Relaxed surfaces of Pd2SiAl (P21)

Miller indices refer to the conventional cell with roughly a = 4.8 Å, b = 4.8 Å, c = 4.8 Å, beta = 91.2°. A slab's termination, or an adsorbate's site, needn't be the most stable one. Unless it was free, the lattice is the bulk crystal's, which may come from another functional.

A (100) slab (4 Al, 8 Pd and 4 Si atoms), relaxed in RPBE:
16
Lattice="4.8753 0 0 0 4.9261 0 0 0 22.6734" pbc="T T F"
Pd 4.285 4.13 7.249
Si 1.834 3.285 7.299
Al 4.368 1.702 7.977
Pd 1.911 0.742 8.154
Al 0.336 4.193 9.612
Pd 2.772 3.171 9.731
Si 2.854 0.765 10.485
Pd 0.388 1.746 10.607
Pd 4.234 4.209 12.066
Si 1.768 3.228 12.188
Pd 1.85 0.708 12.943
Al 4.285 1.73 13.062
Pd 2.711 3.205 14.519
Al 0.254 4.165 14.697
Si 2.787 0.822 15.374
Pd 0.337 1.667 15.425

A (100) slab with H added as an adsorbate (8 Al, 1 H, 16 Pd and 8 Si atoms), relaxed in RPBE with the first 16 atoms held:
33
Lattice="4.8753 4.9261 0 -4.8753 4.9261 0 0 0 22.6734" pbc="T T F"
Si -3.041 3.285 6.049
Si 1.834 3.285 6.049
Pd -0.59 4.13 5.999
Pd -0.59 9.056 5.999
Al -0.507 1.702 6.727
Al -0.507 6.628 6.727
Pd -2.964 5.668 6.904
Pd 1.911 5.668 6.904
Al 0.336 4.193 8.362
Al 0.336 9.119 8.362
Pd -2.104 3.171 8.481
Pd 2.772 3.171 8.481
Si -2.021 5.691 9.235
Si 2.854 5.691 9.235
Pd 0.388 1.746 9.357
Pd 0.388 6.672 9.357
Pd -0.646 4.21 10.812
Pd -0.651 9.124 10.811
Si -3.106 3.247 10.923
Si 1.766 3.215 10.942
Pd 1.844 5.625 11.672
Al -0.611 1.736 11.784
Pd -3.037 5.632 11.768
Al -0.595 6.658 11.79
Pd -2.195 3.202 13.258
Pd 2.696 3.169 13.277
Al 0.226 9.074 13.422
Al 0.23 4.158 13.455
Pd 0.235 1.663 14.133
Si 2.755 5.711 14.073
Pd 0.348 6.597 14.141
Si -2.014 5.691 14.204
H -2.518 5.634 15.636

A (100) slab with CO added as an adsorbate (8 Al, 1 C, 1 O, 16 Pd and 8 Si atoms), relaxed in RPBE with the first 16 atoms held:
34
Lattice="4.8753 4.9261 0 -4.8753 4.9261 0 0 0 22.6734" pbc="T T F"
Si -3.041 3.285 6.049
Si 1.834 3.285 6.049
Pd -0.59 4.13 5.999
Pd -0.59 9.056 5.999
Al -0.507 1.702 6.727
Al -0.507 6.628 6.727
Pd -2.964 5.668 6.904
Pd 1.911 5.668 6.904
Al 0.336 4.193 8.362
Al 0.336 9.119 8.362
Pd -2.104 3.171 8.481
Pd 2.772 3.171 8.481
Si -2.021 5.691 9.235
Si 2.854 5.691 9.235
Pd 0.388 1.746 9.357
Pd 0.388 6.672 9.357
Pd -0.671 4.219 10.823
Pd -0.623 9.143 10.804
Si -3.1 3.237 10.938
Si 1.757 3.235 10.921
Pd 1.855 5.638 11.665
Pd -3.055 5.651 11.772
Al -0.565 6.676 11.77
Al -0.577 1.726 11.854
Pd 2.752 3.204 13.224
Pd -2.154 3.19 13.28
Al 0.293 4.134 13.434
Al 0.256 9.091 13.48
Si -1.979 5.695 14.036
Si 2.769 5.706 14.079
Pd 0.345 6.583 14.14
Pd 0.424 1.672 14.334
C 0.527 1.896 16.307
O 0.539 2.015 17.451

A (100) slab with CO added as an adsorbate (8 Al, 1 C, 1 O, 16 Pd and 8 Si atoms), relaxed in RPBE with the first 16 atoms held:
34
Lattice="4.8753 4.9261 0 -4.8753 4.9261 0 0 0 22.6734" pbc="T T F"
Si -3.041 3.285 6.049
Si 1.834 3.285 6.049
Pd -0.59 4.13 5.999
Pd -0.59 9.056 5.999
Al -0.507 1.702 6.727
Al -0.507 6.628 6.727
Pd -2.964 5.668 6.904
Pd 1.911 5.668 6.904
Al 0.336 4.193 8.362
Al 0.336 9.119 8.362
Pd -2.104 3.171 8.481
Pd 2.772 3.171 8.481
Si -2.021 5.691 9.235
Si 2.854 5.691 9.235
Pd 0.388 1.746 9.357
Pd 0.388 6.672 9.357
Pd -0.647 4.206 10.806
Pd -0.649 9.138 10.812
Si -3.107 3.247 10.918
Si 1.768 3.214 10.94
Pd 1.834 5.633 11.681
Al -0.604 1.734 11.813
Pd -3.048 5.634 11.776
Al -0.596 6.673 11.762
Pd -2.183 3.212 13.255
Pd 2.695 3.154 13.275
Al 0.281 4.151 13.441
Al 0.209 9.113 13.448
Si -1.964 5.643 14.104
Si 2.683 5.711 14.117
Pd 0.326 6.623 14.131
Pd 0.141 1.706 14.288
C -3.209 5.767 15.571
O -3.382 5.704 16.742

A (10-2) slab (8 Al, 16 Pd and 8 Si atoms), relaxed in RPBE:
32
Lattice="4.9261 0 0 0 10.8576 0 0 0 21.4957" pbc="T T F"
Pd 3.173 0.413 7.286
Si 4.239 6.039 7.252
Al 0.711 1.274 7.372
Al 3.108 2.971 7.383
Pd 1.789 6.855 7.542
Pd 4.229 8.525 7.451
Si 1.674 9.35 7.63
Pd 0.65 3.95 7.76
Pd 3.175 4.785 9.304
Si 4.213 10.362 9.31
Al 0.75 5.739 9.647
Al 3.221 7.458 9.552
Pd 4.213 2.024 9.66
Pd 1.757 0.329 9.807
Si 1.665 2.841 9.918
Pd 0.783 8.409 10.002
Pd 3.246 9.156 11.494
Si 4.128 3.866 11.578
Pd 4.22 6.378 11.689
Al 3.213 0.968 11.849
Pd 1.75 4.683 11.836
Al 0.758 10.106 11.944
Pd 0.712 1.922 12.191
Si 1.75 7.202 12.185
Pd 3.113 2.756 13.735
Si 4.137 8.215 13.865
Pd 1.766 9.039 14.045
Pd 4.252 10.71 13.954
Al 0.645 3.736 14.112
Al 3.174 5.433 14.123
Si 1.776 0.668 14.244
Pd 0.71 6.294 14.21

A (10-2) slab with H added as an adsorbate (16 Al, 1 H, 32 Pd and 16 Si atoms), relaxed in RPBE with the first 32 atoms held:
65
Lattice="9.8523 0 0 0 10.8576 0 0 0 21.4957" pbc="T T F"
Pd 3.173 0.413 6.036
Pd 8.1 0.413 6.036
Si 4.239 6.039 6.002
Si 9.165 6.039 6.002
Al 0.711 1.274 6.122
Al 5.637 1.274 6.122
Al 3.108 2.971 6.133
Al 8.034 2.971 6.133
Pd 4.229 8.525 6.201
Pd 9.156 8.525 6.201
Pd 1.789 6.855 6.292
Pd 6.715 6.855 6.292
Si 1.674 9.35 6.38
Si 6.6 9.35 6.38
Pd 0.65 3.95 6.51
Pd 5.576 3.95 6.51
Pd 3.175 4.785 8.054
Pd 8.101 4.785 8.054
Si 4.213 10.362 8.06
Si 9.139 10.362 8.06
Al 3.221 7.458 8.302
Al 8.147 7.458 8.302
Pd 4.213 2.024 8.41
Pd 9.139 2.024 8.41
Al 0.75 5.739 8.397
Al 5.676 5.739 8.397
Pd 1.757 0.329 8.557
Pd 6.683 0.329 8.557
Si 1.665 2.841 8.668
Si 6.591 2.841 8.668
Pd 0.783 8.409 8.752
Pd 5.709 8.409 8.752
Pd 3.256 9.174 10.236
Pd 8.178 9.154 10.24
Si 4.143 3.874 10.305
Si 9.06 3.874 10.316
Pd 4.215 6.394 10.461
Pd 9.172 6.382 10.476
Al 3.211 0.976 10.6
Al 8.137 0.97 10.6
Pd 1.78 4.716 10.618
Pd 6.683 4.703 10.596
Al 0.75 10.126 10.686
Al 5.691 10.126 10.695
Pd 0.717 1.934 10.913
Pd 5.638 1.945 10.942
Si 1.734 7.227 10.898
Si 6.691 7.214 10.93
Pd 3.115 2.778 12.482
Pd 8.046 2.768 12.48
Si 9.082 8.245 12.619
Si 4.208 8.285 12.579
Pd 9.194 10.741 12.712
Pd 4.271 10.755 12.717
Al 0.636 3.708 12.84
Pd 1.785 9.08 12.765
Pd 6.717 9.077 12.799
Al 5.589 3.746 12.887
Al 3.23 5.394 12.916
Al 8.109 5.43 12.904
Si 1.78 0.713 13.003
Si 6.711 0.705 13.004
Pd 0.728 6.319 13.006
Pd 5.653 6.327 12.962
H 2.069 6.101 14.113

A (10-2) slab with H added as an adsorbate (16 Al, 1 H, 32 Pd and 16 Si atoms), relaxed in RPBE with the first 32 atoms held:
65
Lattice="9.8523 0 0 0 10.8576 0 0 0 21.4957" pbc="T T F"
Pd 3.173 0.413 6.036
Pd 8.1 0.413 6.036
Si 4.239 6.039 6.002
Si 9.165 6.039 6.002
Al 0.711 1.274 6.122
Al 5.637 1.274 6.122
Al 3.108 2.971 6.133
Al 8.034 2.971 6.133
Pd 4.229 8.525 6.201
Pd 9.156 8.525 6.201
Pd 1.789 6.855 6.292
Pd 6.715 6.855 6.292
Si 1.674 9.35 6.38
Si 6.6 9.35 6.38
Pd 0.65 3.95 6.51
Pd 5.576 3.95 6.51
Pd 3.175 4.785 8.054
Pd 8.101 4.785 8.054
Si 4.213 10.362 8.06
Si 9.139 10.362 8.06
Al 3.221 7.458 8.302
Al 8.147 7.458 8.302
Pd 4.213 2.024 8.41
Pd 9.139 2.024 8.41
Al 0.75 5.739 8.397
Al 5.676 5.739 8.397
Pd 1.757 0.329 8.557
Pd 6.683 0.329 8.557
Si 1.665 2.841 8.668
Si 6.591 2.841 8.668
Pd 0.783 8.409 8.752
Pd 5.709 8.409 8.752
Pd 3.246 9.166 10.219
Pd 8.163 9.162 10.23
Si 4.14 3.888 10.309
Si 9.065 3.867 10.314
Pd 4.22 6.391 10.436
Pd 9.145 6.389 10.445
Al 3.211 0.962 10.622
Al 8.136 0.977 10.601
Pd 1.743 4.696 10.572
Pd 6.683 4.704 10.584
Al 0.759 10.103 10.716
Al 5.667 10.118 10.703
Pd 5.65 1.936 10.919
Si 1.751 7.227 10.937
Si 6.672 7.221 10.934
Pd 0.723 1.909 11.003
Pd 3.149 2.782 12.437
Pd 8.032 2.776 12.472
Si 9.054 8.223 12.631
Si 4.126 8.266 12.615
Pd 4.235 10.744 12.735
Pd 9.126 10.692 12.683
Al 0.647 3.762 12.842
Al 5.58 3.757 12.84
Al 3.178 5.448 12.85
Pd 6.675 9.048 12.798
Pd 1.752 9.058 12.801
Al 8.093 5.455 12.871
Si 6.67 0.682 13.003
Pd 0.712 6.305 12.959
Pd 5.625 6.322 12.963
Si 1.732 0.711 13.163
H 1.276 1.213 14.522

A (10-2) slab with CO added as an adsorbate (16 Al, 1 C, 1 O, 32 Pd and 16 Si atoms), relaxed in RPBE with the first 32 atoms held:
66
Lattice="9.8523 0 0 0 10.8576 0 0 0 21.4957" pbc="T T F"
Pd 3.173 0.413 6.036
Pd 8.1 0.413 6.036
Si 4.239 6.039 6.002
Si 9.165 6.039 6.002
Al 0.711 1.274 6.122
Al 5.637 1.274 6.122
Al 3.108 2.971 6.133
Al 8.034 2.971 6.133
Pd 4.229 8.525 6.201
Pd 9.156 8.525 6.201
Pd 1.789 6.855 6.292
Pd 6.715 6.855 6.292
Si 1.674 9.35 6.38
Si 6.6 9.35 6.38
Pd 0.65 3.95 6.51
Pd 5.576 3.95 6.51
Pd 3.175 4.785 8.054
Pd 8.101 4.785 8.054
Si 4.213 10.362 8.06
Si 9.139 10.362 8.06
Al 3.221 7.458 8.302
Al 8.147 7.458 8.302
Pd 4.213 2.024 8.41
Pd 9.139 2.024 8.41
Al 0.75 5.739 8.397
Al 5.676 5.739 8.397
Pd 1.757 0.329 8.557
Pd 6.683 0.329 8.557
Si 1.665 2.841 8.668
Si 6.591 2.841 8.668
Pd 0.783 8.409 8.752
Pd 5.709 8.409 8.752
Pd 3.256 9.171 10.232
Pd 8.174 9.165 10.225
Si 4.138 3.882 10.309
Si 9.057 3.881 10.303
Pd 4.242 6.397 10.436
Al 3.217 0.978 10.599
Al 8.134 0.979 10.596
Pd 6.684 4.699 10.575
Pd 9.194 6.408 10.557
Pd 1.75 4.74 10.655
Al 0.757 10.126 10.682
Al 5.679 10.12 10.691
Pd 0.724 1.934 10.894
Si 6.684 7.218 10.943
Pd 5.637 1.947 10.951
Si 1.761 7.249 10.958
Pd 3.118 2.783 12.49
Pd 8.05 2.755 12.491
Si 9.07 8.261 12.55
Si 4.174 8.269 12.626
Pd 4.263 10.749 12.712
Pd 9.195 10.746 12.698
Al 0.628 3.647 12.847
Al 3.258 5.409 12.788
Pd 1.778 9.074 12.779
Pd 6.703 9.078 12.796
Al 5.613 3.748 12.886
Al 8.075 5.391 12.865
Si 1.776 0.709 12.99
Si 6.705 0.698 13.005
Pd 5.643 6.327 12.968
Pd 0.732 6.302 13.152
C 0.946 6.211 15.085
O 1.067 6.209 16.232

A (10-2) slab with CO added as an adsorbate (16 Al, 1 C, 1 O, 32 Pd and 16 Si atoms), relaxed in RPBE with the first 32 atoms held:
66
Lattice="9.8523 0 0 0 10.8576 0 0 0 21.4957" pbc="T T F"
Pd 3.173 0.413 6.036
Pd 8.1 0.413 6.036
Si 4.239 6.039 6.002
Si 9.165 6.039 6.002
Al 0.711 1.274 6.122
Al 5.637 1.274 6.122
Al 3.108 2.971 6.133
Al 8.034 2.971 6.133
Pd 4.229 8.525 6.201
Pd 9.156 8.525 6.201
Pd 1.789 6.855 6.292
Pd 6.715 6.855 6.292
Si 1.674 9.35 6.38
Si 6.6 9.35 6.38
Pd 0.65 3.95 6.51
Pd 5.576 3.95 6.51
Pd 3.175 4.785 8.054
Pd 8.101 4.785 8.054
Si 4.213 10.362 8.06
Si 9.139 10.362 8.06
Al 3.221 7.458 8.302
Al 8.147 7.458 8.302
Pd 4.213 2.024 8.41
Pd 9.139 2.024 8.41
Al 0.75 5.739 8.397
Al 5.676 5.739 8.397
Pd 1.757 0.329 8.557
Pd 6.683 0.329 8.557
Si 1.665 2.841 8.668
Si 6.591 2.841 8.668
Pd 0.783 8.409 8.752
Pd 5.709 8.409 8.752
Pd 3.239 9.156 10.238
Pd 8.167 9.16 10.237
Si 4.139 3.88 10.305
Si 9.074 3.871 10.348
Pd 4.213 6.377 10.436
Pd 9.144 6.392 10.444
Al 3.206 0.947 10.61
Al 8.144 0.974 10.588
Pd 1.725 4.679 10.599
Pd 6.687 4.695 10.583
Al 0.759 10.103 10.703
Al 5.671 10.105 10.702
Pd 5.654 1.914 10.91
Si 1.744 7.201 10.942
Si 6.667 7.21 10.93
Pd 0.73 1.922 10.975
Pd 3.22 2.765 12.394
Pd 8.006 2.756 12.454
Si 4.11 8.233 12.626
Si 9.069 8.203 12.624
Pd 4.232 10.714 12.715
Pd 9.128 10.69 12.678
Al 5.591 3.752 12.839
Pd 1.738 9.039 12.807
Pd 6.681 9.026 12.798
Al 3.169 5.422 12.855
Al 8.1 5.438 12.882
Si 6.67 0.657 12.987
Al 0.649 3.637 13.029
Pd 0.704 6.257 12.959
Pd 5.624 6.309 12.963
Si 1.683 0.734 13.091
C 1.015 2.126 14.542
O 1.051 2.085 15.727
